Relaxed structures: amorphous SiO2/HfO2 with an oxide layer of 75% Al and 25% Ra

Each slab has the added oxide between SiO2 below and HfO2 above. Learned potentials melted, quenched and relaxed it. DFT then relaxed only its middle, for up to 12 steps.

A slab (Al6Hf24O107Ra2Si24), relaxed in r2SCAN:
163
Lattice="10.5 0 0 0 10.5 0 0 0 29" pbc="T T F"
O 5.556 5.339 5.435
O 2.915 6.08 5.462
O 3.831 10.454 5.474
O 4.749 7.971 5.556
O 6.627 9.704 5.578
O 1.243 9.675 5.709
Si 4.431 6.442 5.94
O 7.293 3.114 5.987
O 9.223 9.119 5.977
Si 5.069 9.499 6.014
O 1.045 4.351 6.096
O 0.517 7.113 6.094
Si 2.395 0.167 6.272
O 1.891 1.73 6.327
O 9.864 2.401 6.398
Si 6.113 4.17 6.433
Si 1.555 5.878 6.351
Si 0.204 8.68 6.485
Si 7.862 9.688 6.655
Si 0.844 2.901 6.832
O 4.822 3.277 6.906
Si 8.362 2.306 6.964
O 8.015 0.734 7.143
O 4.457 6.346 7.554
O 5.171 9.845 7.613
O 6.718 4.893 7.772
O 2.683 10.059 7.759
O 1.917 5.953 7.932
O 7.599 8.615 7.87
O 0.293 8.938 8.092
O 8.348 3.036 8.435
O 0.941 3.118 8.445
Si 4.509 2.993 8.485
Si 3.371 5.82 8.617
Si 4.021 10.445 8.595
O 3.85 1.557 8.684
O 10.284 0.901 9.022
Si 7.117 3.914 9.016
O 3.652 4.265 9.035
O 5.882 2.955 9.316
Si 0.171 9.877 9.414
Si 7.87 8.602 9.495
Si 0.296 2.292 9.728
O 3.411 6.669 9.996
O 7.641 7.064 9.985
O 9.289 9.183 10.028
O 4.186 9.829 10.068
O 6.703 9.398 10.293
O 1.508 10.031 10.337
O 7.678 4.555 10.431
O 9.653 2.912 10.636
O 1.474 2.026 10.793
Si 7.127 5.987 11.047
O 5.546 5.686 11.126
Si 5.333 9.368 11.118
Si 2.347 0.771 11.288
O 3.799 1.568 11.418
Si 4.192 6.555 11.407
O 6.771 2.306 11.683
Al 8.304 3.053 11.655
O 4.831 8.005 11.799
Al 5.292 1.707 12.245
O 5.538 10.362 12.4
O 7.772 6.164 12.5
O 3.31 5.956 12.598
O 2.3 10.488 12.667
O 8.707 3.338 13.304
O 10.158 9.707 13.252
O 7.701 8.64 13.394
Al 1.333 9.395 13.547
O 1.675 7.73 13.669
Si 7.884 7.061 13.839
O 7.942 0.582 13.979
Si 2.549 6.432 14.002
Si 8.816 9.703 14.042
Al 6.252 10.496 14.003
O 5.721 1.734 14.134
O 1.657 5.232 14.634
O 9.293 6.911 14.603
O 3.132 1.962 14.829
Hf 7.79 2.619 14.826
O 6.706 6.656 14.908
O 3.789 6.912 14.975
O 0.549 2.342 15.117
O 1.617 10.173 15.13
Si 1.77 1.328 15.397
O 6.025 9.556 15.433
O 6.247 3.869 15.539
O 8.814 9.367 15.643
Hf 0.182 4.278 15.682
O 8.654 4.296 15.727
Hf 4.641 2.662 15.894
Hf 5.136 7.778 16.063
Al 7.1 5.341 16.188
Hf 9.557 7.567 16.511
O 8.365 1.555 16.595
Al 2.042 9.684 16.899
O 2.036 0.985 16.988
O 0.256 5.96 16.982
O 3.585 8.801 16.979
O 3.759 3.918 17.103
O 5.533 6.088 17.224
O 8.109 6.418 17.187
O 0.648 8.674 17.218
Hf 7.446 10.177 17.18
O 5.418 1.503 17.284
O 0.136 3.463 17.56
O 5.95 8.924 17.921
O 8.789 8.963 18.093
Hf 9.038 2.29 18.489
Hf 4.132 5.234 18.543
O 7.399 3.348 18.71
O 7.524 0.76 18.915
Hf 0.319 5.326 18.922
O 2.165 9.65 18.899
O 2.226 5.202 18.959
Hf 4.149 9.106 18.962
Hf 5.978 2.017 19.186
Ra 2.165 2.195 19.177
Hf 0.171 9.172 19.152
O 10.094 0.557 19.527
Ra 7.259 7.098 19.466
O 4.394 7.218 19.628
O 10.138 7.197 19.65
O 4.627 0.408 19.742
O 4.693 3.697 19.679
O 9.871 3.773 19.801
O 0.749 2.041 21.389
O 5.999 2.041 21.387
O 0.751 5.542 21.391
O 6 5.543 21.389
O 0.753 9.036 21.393
O 6.001 9.039 21.389
O 3.473 2.049 21.582
O 8.722 2.04 21.581
O 8.723 5.544 21.585
O 3.471 5.552 21.584
O 3.473 9.047 21.584
O 8.725 9.041 21.584
Hf 4.588 0.297 21.87
Hf 9.838 0.292 21.871
Hf 4.588 3.8 21.87
Hf 9.838 3.792 21.871
Hf 4.59 7.298 21.873
Hf 9.842 7.293 21.876
Hf 2.002 2.047 22.973
Hf 7.25 2.04 22.971
Hf 2.002 5.548 22.977
Hf 7.253 5.542 22.974
Hf 2.005 9.045 22.977
Hf 7.254 9.041 22.974
O 0.707 0.297 23.346
O 5.955 0.295 23.345
O 0.706 3.798 23.346
O 5.956 3.796 23.345
O 5.961 7.293 23.347
O 3.148 0.299 23.395
O 8.398 0.291 23.395
O 3.149 3.799 23.397
O 8.398 3.79 23.394
O 0.711 7.292 23.352
O 3.154 7.3 23.404
O 8.403 7.293 23.401

A slab (Al6Hf24O107Ra2Si24), relaxed in r2SCAN:
163
Lattice="10.5 0 0 0 10.5 0 0 0 29" pbc="T T F"
O 7.792 6.409 5.438
O 5.131 6.697 5.546
O 9.318 0.576 5.551
O 4.4 3.028 5.628
O 6.5 4.325 5.591
O 0.735 9.336 5.575
O 9.634 3.344 5.722
O 1.735 3.892 5.813
O 2.828 7.731 5.835
O 7.236 1.981 5.877
O 10.344 5.91 5.929
Si 6.416 5.857 6.013
Si 8.843 1.992 6.212
Si 5.953 2.95 6.193
O 9.013 8.357 6.191
Si 0.259 4.372 6.332
Si 9.833 9.723 6.288
Si 9.035 6.769 6.393
Si 2.049 9.017 6.433
Si 3.193 3.701 6.541
O 2.794 10.474 6.54
Si 3.943 6.858 6.648
O 3.531 5.275 7.022
O 6.294 5.914 7.642
O 3.059 2.506 7.663
O 9.304 1.963 7.781
O 5.747 2.725 7.782
Si 2.815 0.906 7.893
O 4.352 7.884 7.885
O 1.593 8.544 7.915
O 9.842 10.011 7.888
O 0.318 4.396 7.96
O 8.743 6.346 7.966
Si 10.226 0.905 8.615
O 1.346 0.961 8.584
Si 7.461 5.685 8.744
O 3.918 0.04 8.778
O 7.516 4.09 9.061
Si 4.201 8.956 9.137
Si 6.11 3.268 9.217
Si 0.827 4.833 9.459
O 1.052 6.446 9.495
Si 1.471 8.013 9.452
O 4.923 4.197 9.774
O 2.246 4.19 9.911
O 2.971 8.344 10.037
O 5.575 9.091 9.98
O 6.367 1.944 10.074
O 7.154 6.436 10.129
O 9.895 0.712 10.166
O 0.377 8.787 10.344
O 8.224 9.248 10.338
O 10.183 4.304 10.541
Si 3.627 4.169 10.783
Si 9.691 9.756 10.875
Si 6.767 9.354 11.03
Si 7.013 1.794 11.528
O 8.539 2.315 11.469
O 3.771 2.876 11.716
O 3.754 5.521 11.696
Si 7.472 6.751 11.677
Si 9.728 3.355 11.786
O 6.717 0.239 11.893
O 9.038 6.769 11.921
O 6.672 8.114 12.093
O 0.573 2.638 12.336
O 9.665 9.889 12.471
O 6.299 2.801 12.569
O 6.635 5.662 12.625
Al 4.832 5.793 12.991
O 8.972 4.169 13.076
Al 10.004 6.928 13.322
Al 4.403 2.771 13.356
Al 7.041 4.106 13.531
O 0.869 8.061 13.477
Si 1.299 2.117 13.717
O 1.413 0.506 13.832
Al 0.23 9.715 13.833
O 0.547 5.566 13.968
O 2.757 2.7 14.094
O 5.05 4.378 14.058
O 4.057 6.886 14.182
O 5.11 1.595 14.56
Al 9.975 4.25 14.604
Hf 2.064 6.772 14.664
O 8.965 7.149 14.674
O 0.34 2.777 14.871
O 7.494 3.325 15.019
O 10.183 9.605 15.517
Ra 4.03 9.833 15.548
O 6.632 6.062 15.657
Hf 6.166 2.338 16.019
O 2.693 5.496 16.019
O 1.873 8.272 15.986
Hf 4.735 5.861 16.086
O 9.505 4.793 16.217
Hf 8.34 6.632 16.384
Si 0.5 8.885 16.69
Ra 2.388 3.061 16.81
O 5.269 3.921 16.791
O 4.511 7.623 16.944
O 4.688 1.364 17.357
O 10.35 7.498 17.355
O 7.603 8.227 17.354
O 0.048 2.154 17.652
O 7.477 2.558 17.719
O 0.86 9.887 17.927
Hf 9.381 3.764 17.963
O 7.816 5.171 18.299
O 4.649 5.584 18.474
Hf 6.095 4.29 18.604
O 3.688 9.531 18.633
O 0.282 4.899 18.761
Hf 4.112 7.578 18.891
Hf 0.368 0.911 19.117
Hf 4.222 0.758 19.188
Hf 0.391 6.768 19.231
Hf 7.582 8.755 19.166
O 8.911 10.418 19.167
O 6.234 10.403 19.253
Hf 7.553 1.371 19.372
O 2.308 1.619 19.421
O 2.205 7.435 19.663
O 9.261 2.499 19.8
O 5.768 2.603 19.768
O 9.228 7.709 19.826
O 5.867 7.82 19.791
O 0.518 1.135 21.435
O 4.015 1.136 21.434
O 7.516 1.137 21.436
O 0.517 6.387 21.427
O 4.018 6.388 21.426
O 7.519 6.387 21.428
O 0.518 3.662 21.625
O 4.014 3.662 21.622
O 7.516 3.663 21.624
O 0.517 8.914 21.624
O 4.022 8.915 21.623
O 7.521 8.916 21.621
Hf 2.266 2.545 21.917
Hf 5.765 2.548 21.914
Hf 9.266 2.547 21.916
Hf 2.27 7.799 21.907
Hf 5.771 7.799 21.907
Hf 9.268 7.798 21.91
Hf 0.519 5.135 23.012
Hf 4.017 5.135 23.01
Hf 7.517 5.135 23.012
Hf 0.518 10.382 23.018
Hf 4.02 10.382 23.017
Hf 7.519 10.383 23.018
O 2.265 1.175 23.392
O 5.763 1.179 23.39
O 9.269 1.177 23.39
O 2.268 3.985 23.441
O 5.765 3.989 23.436
O 9.266 3.987 23.439
O 2.266 6.427 23.379
O 5.768 6.43 23.382
O 9.27 6.428 23.384
O 2.27 9.233 23.437
O 5.772 9.236 23.439
O 9.266 9.234 23.442

A slab (Al6Hf24O107Ra2Si24), relaxed in r2SCAN:
163
Lattice="10.5 0 0 0 10.5 0 0 0 29" pbc="T T F"
O 3.676 7.601 5.391
O 3.082 10.198 5.524
O 5.307 5.463 5.606
O 2.122 2.226 5.687
O 2.661 4.949 5.681
O 0.123 4.007 5.882
O 5.762 9.239 5.897
Si 3.829 6.07 5.988
O 0.396 0.261 6.115
O 7.866 4.524 6.139
O 7.292 7.121 6.131
Si 4.127 9.036 6.069
O 8.884 2.026 6.24
Si 1.704 3.715 6.244
O 8.358 9.813 6.194
Si 1.979 0.696 6.263
Si 6.698 5.622 6.487
Si 9.169 3.607 6.564
Si 7.172 8.71 6.563
Si 9.377 0.523 6.693
O 3.804 6.419 7.57
O 4.008 9.13 7.686
O 1.901 3.538 7.846
O 2.336 0.606 7.858
O 6.119 5.39 8.038
O 9.402 3.874 8.15
O 7.287 8.563 8.197
O 9.405 0.626 8.319
O 8.967 6.445 8.433
Si 3.455 10.267 8.682
Si 4.685 5.792 8.761
Si 9.754 5.168 9.054
O 0.86 5.498 9.107
Si 8.414 7.812 9.108
O 4.608 0.813 9.204
Si 2.036 4.329 9.208
O 9.748 8.784 9.281
O 3.578 4.781 9.435
Si 9.883 10.372 9.647
O 0.737 0.713 9.938
O 5.006 6.87 9.931
O 2.922 9.693 10.136
O 1.66 3.228 10.308
O 6.882 0.856 10.579
Si 5.328 1.232 10.566
O 9.298 4.677 10.595
O 7.805 7.558 10.554
O 5.008 2.779 10.789
Si 1.077 1.887 10.972
O 9.187 0.102 11.064
Si 5.049 6.559 11.534
O 5.618 5.059 11.648
Si 3.152 10.327 11.643
O 4.666 0.38 11.763
Si 7.802 0.357 11.834
O 2.202 1.172 11.904
O 10.35 2.491 11.88
Si 9.705 3.988 12.035
Si 4.791 3.745 12.07
Si 7.594 7.873 12.138
O 3.592 6.721 12.205
O 3.23 4.115 12.336
O 6.063 7.423 12.43
O 7.479 9.432 12.488
O 0.441 4.938 12.602
Al 2.29 5.59 12.77
O 8.778 7.146 12.921
O 3.023 9.389 12.898
O 7.783 1.416 13.002
O 1.291 7.204 13.083
O 8.568 3.95 13.271
O 5.491 3.108 13.376
Al 10.268 6.468 13.418
Al 7.142 2.777 13.787
Hf 2.955 7.863 14.112
Ra 2.237 2.709 14.364
O 2.638 5.712 14.524
O 0.68 0.504 14.869
O 10.065 5.83 15.024
O 1.997 8.83 15.458
O 8.533 0.434 15.644
O 7.282 2.927 15.586
Hf 8.722 4.529 15.59
O 4.372 7.212 15.625
Si 10.014 1.071 15.797
O 7.288 5.822 15.783
O 6.955 8.774 15.828
O 10.021 2.709 15.915
Al 3.451 5.652 16.127
O 3.712 3.934 16.207
Al 1.808 10.388 16.262
O 2.9 1.242 16.52
Si 7.52 10.047 16.591
Hf 6.186 7.137 16.718
Ra 10.348 7.766 16.831
O 6.352 0.561 17.242
O 0.222 0.67 17.262
Al 6.925 2.29 17.254
O 2.189 6.279 17.355
O 9.081 4.487 17.59
Hf 3.523 2.734 17.749
O 4.713 5.971 17.669
O 2.046 9.365 17.829
O 8.499 9.493 17.761
O 5.599 3.162 18.047
O 1.645 3.555 17.994
O 5.203 8.655 18.019
Hf 10.276 2.788 18.172
Hf 3.388 7.779 18.233
O 8.364 1.872 18.294
O 7.117 6.423 18.578
O 3.621 1.125 19.113
O 0.006 6.468 19.141
Hf 5.214 10.263 19.215
Hf 5.434 4.923 19.262
Hf 1.699 5.317 19.254
Hf 1.748 0.098 19.414
Hf 8.959 0.106 19.371
Hf 8.745 5.48 19.368
O 0.194 1.428 19.628
O 3.611 4.009 19.646
O 3.179 6.619 19.746
O 10.393 4.043 19.821
O 0.051 9.385 19.794
O 7.178 4.147 19.892
O 3.521 9.234 19.857
O 7.064 9.835 19.863
O 1.796 5.238 21.464
O 5.299 5.24 21.466
O 8.788 5.239 21.468
O 1.794 10.486 21.46
O 5.295 10.489 21.454
O 8.786 10.488 21.456
O 1.799 2.709 21.653
O 5.296 2.712 21.658
O 8.794 2.712 21.656
O 1.798 7.959 21.656
O 5.3 7.958 21.659
O 8.797 7.958 21.656
Hf 0.047 3.825 21.945
Hf 3.548 3.825 21.947
Hf 7.045 3.829 21.95
Hf 0.046 9.073 21.941
Hf 3.55 9.072 21.94
Hf 7.047 9.074 21.94
Hf 1.797 1.236 23.043
Hf 5.295 1.234 23.043
Hf 8.793 1.238 23.042
Hf 1.798 6.488 23.048
Hf 5.299 6.487 23.052
Hf 8.796 6.489 23.052
O 0.048 5.191 23.419
O 3.547 5.191 23.422
O 7.044 5.192 23.43
O 0.039 10.441 23.413
O 3.549 10.438 23.413
O 7.042 10.441 23.414
O 0.048 2.382 23.465
O 3.544 2.381 23.472
O 7.045 2.383 23.472
O 0.048 7.634 23.47
O 3.548 7.633 23.47
O 7.05 7.636 23.474

A slab (Al6Hf24O107Ra2Si24), relaxed in r2SCAN:
163
Lattice="10.5 0 0 0 10.5 0 0 0 29" pbc="T T F"
O 2.317 4.683 5.328
O 4.77 3.497 5.522
O 10.159 4.002 5.491
O 4.715 6.122 5.599
O 7.372 3.883 5.881
Si 3.841 4.795 5.921
O 1.594 2.268 6.102
Si 1.159 3.825 6.117
O 6.919 7.622 6.133
O 6.469 1.469 6.354
Si 6.066 3.047 6.405
Si 8.874 3.632 6.442
O 2.811 0.039 6.475
O 8.157 9.908 6.475
Si 5.41 7.195 6.609
O 8.982 2.022 6.736
O 4.389 8.449 6.677
O 9.612 7.793 6.889
Si 7.846 0.887 7.032
Si 8.081 8.376 7.016
Si 2.26 1.358 7.251
Si 3.17 9.232 7.368
O 3.602 4.779 7.52
O 1.856 8.238 7.534
O 1.033 4.197 7.704
O 8.996 4.578 7.765
O 5.712 3.369 7.977
Si 0.318 7.854 8.01
O 3.384 2.216 8.063
O 5.585 6.609 8.124
O 1.217 0.791 8.354
Si 4.162 3.597 8.462
O 7.768 0.681 8.617
Si 10.361 4.846 8.618
O 7.567 8.204 8.576
O 3.718 9.927 8.744
O 0.245 6.421 8.784
O 10.392 9.069 8.986
Si 6.389 7.412 9.322
Si 0.51 10.469 9.519
O 3.883 4.026 9.961
O 10.298 4.079 10.023
O 9.873 0.899 10.103
Si 8.278 0.995 10.118
O 5.36 8.381 10.111
Si 4.002 9.24 10.216
O 7.2 6.593 10.449
O 8.164 2.518 10.696
O 2.852 8.17 10.791
O 1.424 10.18 10.808
O 6.152 4.404 11.117
O 7.669 10.381 11.11
Si 9.357 3.51 11.207
O 4.109 10.445 11.281
Si 4.65 3.93 11.377
Si 7.191 5.486 11.611
O 4.87 2.373 11.725
Si 1.705 8.879 11.726
O 2.308 1.95 11.873
O 8.627 4.799 11.864
Si 3.789 1.278 12.136
O 10.304 2.839 12.342
O 0.271 8.427 12.376
O 3.912 4.801 12.472
Si 7.548 10.151 12.715
Si 1.235 2.446 12.994
O 6.725 6.046 13.065
O 7.502 8.54 13.085
O 6.225 0.368 13.191
O 2.4 9.276 13.159
O 8.931 0.183 13.437
O 3.832 1.105 13.761
O 1.826 3.608 13.927
Si 6.629 7.444 13.873
O 1.014 1.126 14.001
Al 3.059 4.842 13.954
Hf 0.035 9.667 13.971
O 5.073 7.783 14.116
O 2.471 6.404 14.424
Hf 3.21 8.154 14.662
Al 5.526 0.453 14.784
Al 2.613 0.637 14.957
O 4.302 4.455 15.272
O 7.193 6.997 15.375
O 1.578 9.739 15.417
O 5.71 2.029 15.546
O 6.979 10.167 15.537
O 4.134 10.03 15.588
O 9.716 9.023 15.766
Ra 8.447 1.858 15.975
Hf 6.064 5.34 16.049
Al 4.293 2.844 16.075
O 2.79 1.848 16.274
O 2.861 8.081 16.683
Hf 7.752 8.862 16.709
O 7.256 4.195 17.09
Hf 0.943 9.088 17.239
O 5.845 8.535 17.28
Al 4.204 9.256 17.269
O 5.262 6.139 17.496
O 0.177 0.564 17.71
O 4.584 3.342 17.727
O 0.305 7.303 17.838
O 1.039 3.518 17.935
O 8.226 10.316 18.045
Ra 2.714 5.73 18.066
O 4.872 0.289 18.195
Hf 1.871 1.668 18.185
O 2.409 10.089 18.306
O 7.964 7.575 18.482
Al 4.875 1.986 18.741
O 8.779 2.518 19.013
Hf 5.958 7.461 19.036
O 3.966 8.254 18.982
Hf 7.196 3.977 19.127
O 8.843 5.152 19.317
Hf 9.431 0.463 19.398
Hf 9.705 7.109 19.448
Hf 10.357 3.792 19.474
O 3.354 1.686 19.565
O 6.185 2.311 19.82
O 10.322 9.11 19.763
Hf 3.97 10.075 19.846
O 0.62 1.876 19.928
O 6.154 5.548 19.886
O 0.709 5.616 19.936
O 5.93 9.218 20.047
O 2.361 0.292 21.53
O 7.613 0.286 21.538
O 2.359 3.794 21.534
O 7.61 3.791 21.538
O 2.355 7.301 21.532
O 7.607 7.29 21.537
O 5.087 0.292 21.731
O 10.336 0.293 21.725
O 5.087 3.793 21.732
O 10.334 3.794 21.726
O 5.082 7.293 21.729
O 10.331 7.295 21.726
Hf 0.952 2.043 22.015
Hf 6.202 2.042 22.024
Hf 0.948 5.546 22.017
Hf 6.199 5.544 22.022
Hf 0.951 9.044 22.014
Hf 6.2 9.042 22.022
Hf 3.615 0.291 23.116
Hf 8.869 0.289 23.118
Hf 3.615 3.792 23.119
Hf 8.867 3.791 23.119
Hf 3.612 7.294 23.117
Hf 8.864 7.292 23.118
O 2.323 2.045 23.487
O 4.763 2.042 23.544
O 7.576 2.044 23.493
O 10.016 2.041 23.539
O 2.319 5.548 23.488
O 4.76 5.543 23.544
O 7.573 5.544 23.492
O 10.013 5.543 23.541
O 2.322 9.049 23.488
O 4.763 9.04 23.544
O 7.573 9.041 23.494
O 10.015 9.043 23.541

A slab (Al6Hf24O107Ra2Si24), relaxed in r2SCAN:
163
Lattice="10.5 0 0 0 10.5 0 0 0 29" pbc="T T F"
O 1.498 8.148 5.166
O 4.139 8.991 5.295
O 9.318 9.075 5.268
O 6.758 9.815 5.535
O 3.448 6.298 5.585
Si 2.994 7.885 5.769
Si 0.307 8.926 5.957
O 0.81 10.486 6.06
Si 5.265 9.789 6.221
Si 8.231 9.89 6.194
O 5.073 0.924 6.396
O 8.931 0.849 6.585
O 4.364 3.748 6.626
O 0.397 2.699 6.838
Si 3.603 5.219 6.846
Si 0.012 1.104 6.948
Si 4.455 2.186 7.233
O 2.082 4.79 7.277
O 2.952 1.601 7.431
O 2.825 8.132 7.376
O 10.45 8.149 7.375
O 5.263 8.869 7.599
O 8.076 9.159 7.627
Si 1.056 3.74 7.946
O 4.382 6.175 7.954
O 8.307 6.559 8.046
Si 4.171 7.804 8.235
Si 9.045 8.014 8.205
O 0.596 0.721 8.446
O 5.297 2.321 8.632
O 6.665 4.502 8.747
Si 2.056 1.378 8.764
O 10.365 4.466 8.753
O 1.789 2.922 9.177
Si 7.527 5.769 9.246
Si 5.818 3.482 9.661
O 3.997 8.28 9.738
O 9.257 8.298 9.732
O 2.834 0.655 10.004
O 6.381 6.65 10.05
Si 9.838 4.116 10.315
O 4.71 4.507 10.305
O 8.538 5.086 10.321
O 1.304 8.95 10.305
Al 2.929 9.248 10.628
O 9.628 2.502 10.742
Si 10.29 8.885 10.81
O 6.683 2.967 10.96
Si 5.351 5.837 11.041
O 9.737 10.384 11.163
O 0.138 4.603 11.65
Si 2.734 1.116 11.658
O 4.119 6.623 11.726
Si 10.07 1.304 11.805
O 3.683 2.393 11.877
O 1.198 1.434 12.015
O 10.179 7.823 11.959
O 6.312 5.272 12.236
O 3.232 10.149 12.156
Si 6.865 3.755 12.418
O 8.396 3.799 12.973
Si 9.955 4.365 13.143
O 9.373 1.242 13.332
Si 4.122 3.134 13.296
Si 3.624 6.33 13.261
Al 0.367 7.188 13.33
O 5.753 3.025 13.406
O 3.636 4.681 13.463
O 2.105 6.845 13.503
O 10.005 5.767 13.909
O 0.436 3.385 13.982
O 4.64 7.148 14.205
O 3.292 2.214 14.35
O 10.341 8.289 14.561
O 7.479 8.457 14.603
Si 9.639 1.198 14.943
Al 1.651 2.556 14.927
Al 6.165 7.295 15.112
O 0.791 0.98 15.18
Si 8.932 8.585 15.258
Ra 3.955 9.939 15.308
O 6.954 5.822 15.486
O 9.296 10.209 15.728
O 9.086 2.265 16.017
Ra 1.101 5.849 16.131
O 1.895 3.358 16.416
O 5.462 8.128 16.513
O 1.787 8.997 16.496
O 8.987 7.633 16.617
Al 0.571 10.282 16.658
Al 7.973 5.989 16.812
O 9.284 5.016 17.447
O 1.074 1.029 17.82
Hf 8.77 2.996 17.945
O 3.897 1.606 18.092
O 7.06 1.664 18.079
O 7.009 4.189 18.134
O 7.255 6.828 18.216
O 10.479 9.445 18.211
Hf 2.136 2.814 18.319
O 3.834 4.13 18.28
O 3.823 9.474 18.26
Hf 2.014 8.399 18.408
O 7.269 9.332 18.42
O 3.362 6.934 18.498
Hf 5.48 8.169 18.495
Hf 5.475 2.83 18.617
O 0.228 3.469 18.637
O 0.589 6.902 18.694
Hf 8.957 8.124 18.733
O 9.107 1.461 19.439
Hf 0.31 0.432 19.722
Hf 7.294 0.36 19.71
Hf 10.492 5.217 19.708
Hf 3.792 0.352 19.767
Hf 3.821 5.449 19.763
Hf 7.195 5.482 19.786
O 5.48 6.676 19.93
O 5.512 1.486 20.11
O 2.055 1.556 20.055
O 1.966 4.554 20.143
O 8.924 6.644 20.081
O 8.783 4.112 20.196
O 5.485 4.158 20.25
O 1.935 9.434 20.156
O 5.454 9.472 20.222
O 9.014 9.518 20.276
O 0.208 0.128 21.888
O 3.693 0.121 21.883
O 7.213 0.123 21.888
O 0.21 5.377 21.883
O 3.71 5.373 21.886
O 7.191 5.376 21.888
O 3.702 2.844 22.069
O 0.204 2.854 22.085
O 7.198 2.85 22.075
O 0.208 8.1 22.075
O 3.706 8.096 22.077
O 7.21 8.1 22.085
Hf 1.956 3.967 22.366
Hf 5.448 3.97 22.37
Hf 8.951 3.965 22.368
Hf 1.957 9.218 22.369
Hf 5.456 9.211 22.367
Hf 8.96 9.219 22.374
Hf 0.204 1.381 23.472
Hf 3.7 1.38 23.464
Hf 7.201 1.383 23.466
Hf 0.208 6.634 23.466
Hf 3.705 6.63 23.47
Hf 7.205 6.629 23.472
O 1.952 0.089 23.844
O 5.451 0.089 23.83
O 8.958 0.091 23.846
O 1.958 5.34 23.838
O 5.451 5.338 23.848
O 8.953 5.34 23.834
O 1.958 2.532 23.895
O 5.448 2.53 23.895
O 8.947 2.531 23.894
O 1.955 7.782 23.896
O 5.455 7.78 23.897
O 8.96 7.78 23.898

A slab (Al6Hf24O107Ra2Si24), relaxed in r2SCAN:
163
Lattice="10.5 0 0 0 10.5 0 0 0 29" pbc="T T F"
O 9.98 6.447 5.262
O 8.835 9.25 5.283
O 1.002 4.284 5.608
O 8.344 1.584 5.689
Si 9.176 7.733 5.901
O 3.7 4.014 6.026
O 8.813 4.104 6.004
O 4.013 0.08 6.064
O 2.123 1.965 6.129
Si 10.143 5.045 6.103
O 7.734 7.048 6.093
O 5.351 8.254 6.056
Si 8.335 0.041 6.212
O 6.27 3.27 6.274
Si 2.203 3.553 6.434
Si 7.845 2.907 6.525
O 1.362 9.98 6.488
O 5.545 5.747 6.644
O 6.756 10.362 6.551
Si 2.582 0.539 6.716
Si 5.262 9.753 6.68
Si 5.084 4.227 6.842
Si 6.294 7.138 6.774
O 10.095 8.07 7.197
O 9.394 0.018 7.467
Si 0.196 9.522 7.553
O 10.331 5.324 7.705
O 1.98 3.914 8.022
O 7.871 2.614 8.14
O 2.798 0.661 8.315
O 6.611 7.559 8.321
O 4.989 9.603 8.267
O 4.756 4.007 8.411
Si 0.583 4.335 8.751
O 10.26 2.956 8.924
O 0.914 9.46 9.001
Si 5.96 8.744 9.233
Si 8.795 2.647 9.454
O 7.049 9.805 9.716
Si 2.012 10.485 9.666
Si 5.031 4.616 9.842
O 0.858 5.227 10.046
O 8.496 4.082 10.124
O 6.354 5.374 10.102
O 8.615 1.31 10.316
O 2.712 7.104 10.418
O 5.144 8.047 10.427
O 3.098 9.684 10.572
O 1.164 0.864 10.744
Si 8.108 10.344 10.819
O 8.412 6.63 10.94
O 9.27 9.215 10.886
Si 7.745 5.18 11.001
O 4.163 4.481 11.1
Si 1.453 6.312 11.076
Si 3.67 8.255 11.085
O 2.209 2.994 11.379
O 0.352 7.321 11.611
Si 9.303 7.796 11.704
Si 1.096 1.958 11.987
O 10.218 2.816 12.089
Si 2.937 4.154 12.188
O 7.377 10.485 12.249
O 2.05 5.486 12.331
O 7.54 4.406 12.385
O 3.863 8.013 12.655
Al 8.853 3.369 13.067
O 8.747 7.955 13.156
O 1.624 1.455 13.465
O 3.463 3.707 13.601
Si 7.365 0.639 13.739
O 8.564 1.734 13.804
O 5.935 1.365 13.907
Si 3.659 8.242 14.286
O 3.674 9.914 14.406
O 8.847 4.124 14.638
Al 2.315 2.78 14.678
O 2.1 8.075 14.675
Al 8.767 8.527 14.786
Al 4.627 0.782 14.909
O 7.55 9.939 14.874
Ra 5.905 4.422 15.007
O 10.301 9.264 15.124
O 0.901 3.612 15.174
O 4.654 7.396 15.23
Hf 1.549 10.067 15.302
O 3.568 1.972 15.587
Hf 9.65 2.623 15.676
O 8.342 7.157 15.769
O 0.541 1.208 16.041
Ra 0.754 6.233 16.052
O 5.386 0.454 16.412
O 3.421 5.052 16.433
O 8.072 1.484 16.497
Al 7.045 0.016 16.658
Hf 4.253 6.526 17.2
O 2.188 10.226 17.18
O 6.801 8.903 17.439
O 5.997 3.225 17.499
O 6.264 5.951 17.506
O 9.754 3.053 17.647
Hf 7.945 7.216 17.7
O 2.747 7.733 17.653
O 9.797 7.971 17.798
Hf 4.592 1.749 17.858
O 2.708 2.557 17.958
Hf 0.986 1.362 18.11
Al 8.248 1.77 18.291
O 9.534 0.561 18.527
O 6.786 0.746 18.52
O 1.052 5.175 18.726
O 8.291 5.48 18.891
O 4.314 0.091 19
Hf 6.191 4.434 19.039
O 4.31 5.381 19.002
Hf 2.744 9.113 19.046
Hf 2.721 4.159 19.203
Hf 9.849 4.292 19.28
Hf 9.988 9.217 19.288
Hf 6.087 9.503 19.312
O 1.235 10.489 19.479
O 8.034 2.946 19.623
O 4.606 8.148 19.638
O 0.925 2.805 19.728
O 4.638 2.911 19.664
O 7.967 8.379 19.678
O 1.084 8.051 19.788
O 2.781 4.062 21.335
O 6.286 4.067 21.337
O 9.783 4.064 21.331
O 2.796 9.316 21.342
O 6.292 9.318 21.347
O 9.787 9.313 21.344
O 2.787 1.54 21.532
O 6.288 1.543 21.538
O 9.788 1.539 21.526
O 2.787 6.793 21.53
O 6.287 6.794 21.537
O 9.787 6.792 21.53
Hf 1.036 2.658 21.816
Hf 4.536 2.658 21.823
Hf 8.039 2.659 21.82
Hf 1.038 7.909 21.825
Hf 4.539 7.91 21.829
Hf 8.039 7.912 21.83
Hf 2.789 0.074 22.924
Hf 6.289 0.076 22.928
Hf 9.79 0.076 22.922
Hf 2.784 5.323 22.916
Hf 6.286 5.323 22.921
Hf 9.785 5.322 22.914
O 1.036 1.226 23.347
O 8.042 1.227 23.349
O 1.034 4.033 23.285
O 4.535 4.033 23.29
O 8.036 4.034 23.288
O 1.036 6.472 23.345
O 8.038 6.473 23.35
O 1.041 9.284 23.294
O 4.539 9.286 23.298
O 8.039 9.285 23.302
O 4.536 1.226 23.352
O 4.533 6.472 23.352
